Trigonal RaIn2H6 from first principles

RaIn2H6 was built from RaB2H6 (R3m; itself a constructed crystal) by replacing B by In.

Method
We optimised the atoms and lattice with plane-wave r2SCAN, keeping the symmetry. We then ran the hybrid HSE06 on the result. For comparison we relaxed it with PBEsol.

Computing times, on virtual CPUs of a shared AMD EPYC server
Method | k-points | One run
r2SCAN | 7×7×7 | 77 s on 1 CPU
PBEsol | 7×7×7 | 48 s on 1 CPU
r2SCAN+SOC | 7×7×7 | 94 s on 2 CPUs
HSE06 | 3×3×3 | 58 s on 1 CPU
DD-RSH-CAM | 4×4×4 | 81 s on 2 CPUs
One run is the wall time to compute the 9-atom cell from scratch, at fixed geometry with those k-points, plus any analysis of its bands, orbitals and charges, which differs between methods. One run of DD-RSH-CAM leaves out the run for its permittivity. Semilocal runs correct the energies, forces and stresses of HSE06 for a coarse k-mesh, and a single run's time leaves them out.

The cell's proportions changed by 29% as it relaxed. Spin-orbit coupling is left out of the properties listed below, though the crystal holds Ra. The HSE06 k-mesh is coarse, which can put its gap about 0.05 eV off.

Structure
data_RaIn2H6
_symmetry_space_group_name_H-M 'R3m'
_symmetry_Int_Tables_number 160
_cell_length_a 5.676
_cell_length_b 5.676
_cell_length_c 20.129
_cell_angle_alpha 90
_cell_angle_beta 90
_cell_angle_gamma 120
loop_
_atom_site_label
_atom_site_fract_x
_atom_site_fract_y
_atom_site_fract_z
H1 0.5054 0.0109 0.0926
H2 0.1707 0.3413 0.2331
In1 0 0 0.2593
In2 0 0 0.4026
Ra1 0 0 0.996

Properties
Property | r2SCAN | HSE06 | PBEsol
Band gap (eV) | 2.50 | 2.81 | 2.02
Formation energy (eV/atom) | 0.041 | n/a | 0.090
Volume per atom (Å³) | 20.80 | n/a | 19.40
Harmonic-mean electron mass (m_e) | 0.554 | 0.525 | 0.491
Harmonic-mean hole mass (m_e) | n/a | 1.12 | n/a
Mean electronic permittivity | 3.66 | n/a | 4.33

In r2SCAN the gap is direct; the valence edge is mainly In p and H s. The hybrid DD-RSH-CAM in a DFT program disagrees on the band gap, giving 3.71 eV.

Stability
At 0 K, r2SCAN finds it unstable, with imaginary vibration at the zone centre (down to 367i cm⁻¹). In r2SCAN it is unstable against its elements.